Relaxed structures: Fm-3m LaS(100) on Fm-3m ZrC(100)

5 cells of LaS(100) on 8 of ZrC(100), with [031] along [001]; the film is strained by +1.5% and +1.5% in the plane and −0.4% along its normal. The learned potential PET-MAD placed the film on the substrate, for up to three pairs of terminations. DFT then relaxed up to 6 Å on each side of the interface, with the rest of the substrate held and the rest of the film rigid, and the same atoms of each slab alone.

The interface (40 C, 20 La, 20 S and 40 Zr atoms), relaxed in r2SCAN+rVV10:
120
Lattice="6.6543 6.6543 0 -6.6543 6.6543 0 0 0 34.56" pbc="T T F"
C -1.665 4.987 6.679
C 1.662 4.987 6.679
C -4.992 8.315 6.679
C -1.665 8.315 6.679
C 1.662 8.315 6.679
C 4.989 8.315 6.679
C -1.665 11.642 6.679
C 1.662 11.642 6.679
Zr -0.003 3.326 6.755
Zr 3.324 3.326 6.755
Zr -3.33 6.654 6.755
Zr -0.003 6.654 6.755
Zr 3.324 6.654 6.755
Zr 6.652 6.653 6.755
Zr -0.003 9.981 6.755
Zr 3.324 9.981 6.755
Zr -1.665 1.665 9.047
Zr 1.662 1.665 9.047
C -0.003 3.325 9.009
C 3.324 3.325 9.009
Zr -4.992 4.992 9.047
Zr -1.665 4.992 9.047
Zr 1.662 4.992 9.047
Zr 4.989 4.992 9.047
C -3.33 6.652 9.009
C -0.003 6.652 9.009
C 3.324 6.652 9.009
C 6.651 6.652 9.009
Zr -1.665 8.319 9.047
Zr 1.662 8.319 9.047
C -0.003 9.98 9.009
C 3.324 9.98 9.009
Zr 0 0 11.368
C -1.664 1.664 11.368
C 1.664 1.664 11.368
Zr -3.327 3.327 11.368
Zr 0 3.327 11.368
Zr 3.327 3.327 11.368
C -4.991 4.991 11.368
C -1.664 4.991 11.368
C 1.664 4.991 11.368
C 4.991 4.991 11.368
Zr -3.327 6.654 11.368
Zr 0 6.654 11.368
Zr 3.327 6.654 11.368
C -1.664 8.318 11.368
C 1.664 8.318 11.368
Zr 0 9.982 11.368
Zr -4.962 4.988 13.718
Zr -1.679 4.964 13.721
Zr 1.638 4.983 13.666
Zr 4.99 5.01 13.659
C 3.304 6.667 13.743
Zr -4.991 8.298 13.676
Zr -1.649 8.309 13.671
Zr 1.667 8.348 13.712
Zr 4.96 8.334 13.716
C -3.327 9.977 13.672
C 0.011 10 13.749
C -0.002 0.006 13.751
C -0.017 3.31 13.762
C -3.312 6.643 13.768
C -0.006 6.65 13.753
C 3.321 9.984 13.81
Zr 3.331 3.332 15.804
Zr 0.006 6.643 15.931
Zr 3.262 6.603 15.937
Zr 6.634 6.659 15.927
Zr 0.045 3.262 15.989
C 1.66 4.921 16.02
C 4.928 5.017 16.001
Zr -3.264 6.712 16.007
C -1.634 8.374 16.046
Zr -0.058 10.047 15.951
C -4.932 8.315 16.055
C -5.003 5.065 16.236
C 1.583 8.325 16.206
C 4.951 8.25 16.215
Zr 3.297 9.976 16.175
C -1.606 4.972 16.25
La 3.088 3.342 18.816
La -0.982 4.783 18.826
La -4.943 5.843 18.814
La 4.605 7.416 18.809
La 0.566 8.543 18.798
S 3.153 9.952 19.039
S 0.464 2.114 19.123
S 1.878 6.004 19.149
S -2.335 7.316 19.123
S -0.855 11.206 19.155
S 3.107 3.327 21.831
S -0.889 4.667 21.891
S -4.885 5.982 21.883
S 4.452 7.322 21.875
S 0.451 8.638 21.867
La 0.44 2.002 21.986
La 1.782 5.997 21.991
La -2.224 7.309 21.985
La 3.111 9.979 21.98
La -0.873 11.303 21.991
S 0.444 1.992 24.865
La 3.11 3.325 24.871
La -0.883 4.656 24.871
La -4.875 5.987 24.871
S 1.775 5.984 24.865
S -2.217 7.315 24.865
La 4.441 7.318 24.871
La 0.448 8.649 24.871
S 3.106 9.977 24.865
S -0.887 11.308 24.865
La 0.446 1.992 27.654
La 1.777 5.985 27.654
La -2.216 7.316 27.654
La 3.107 9.977 27.654
La -0.885 11.308 27.654
S 3.109 3.321 27.897
S -0.884 4.652 27.897
S -4.876 5.983 27.897
S 4.44 7.314 27.897
S 0.447 8.644 27.897

The strained slab of Fm-3m LaS(100) alone (20 La and 20 S atoms), relaxed in r2SCAN+rVV10:
40
Lattice="6.6543 6.6543 0 -6.6543 6.6543 0 0 0 22.4" pbc="T T F"
S 0.399 1.997 6.696
S 1.73 5.989 6.696
S -2.263 7.32 6.696
S 3.061 9.982 6.696
S -0.932 11.313 6.696
La 3.061 3.327 6.936
La -0.932 4.658 6.936
La -4.925 5.989 6.936
La 4.392 7.32 6.936
La 0.399 8.651 6.936
La 0.399 1.996 9.714
S 3.061 3.327 9.748
S -0.932 4.658 9.748
S -4.925 5.989 9.748
La 1.73 5.988 9.714
La -2.263 7.319 9.714
S 4.392 7.319 9.748
S 0.399 8.65 9.748
La 3.061 9.981 9.714
La -0.932 11.312 9.714
S 0.397 1.992 12.647
S 1.727 5.985 12.647
S -2.265 7.316 12.647
S 3.058 9.977 12.647
S -0.934 11.308 12.647
La 3.062 3.326 12.654
La -0.931 4.657 12.654
La -4.923 5.987 12.654
La 4.393 7.318 12.654
La 0.4 8.649 12.654
La 0.398 1.993 15.436
La 1.729 5.985 15.436
La -2.264 7.316 15.436
La 3.06 9.978 15.436
La -0.933 11.309 15.436
S 3.061 3.321 15.68
S -0.931 4.652 15.68
S -4.924 5.983 15.68
S 4.392 7.314 15.68
S 0.399 8.645 15.68
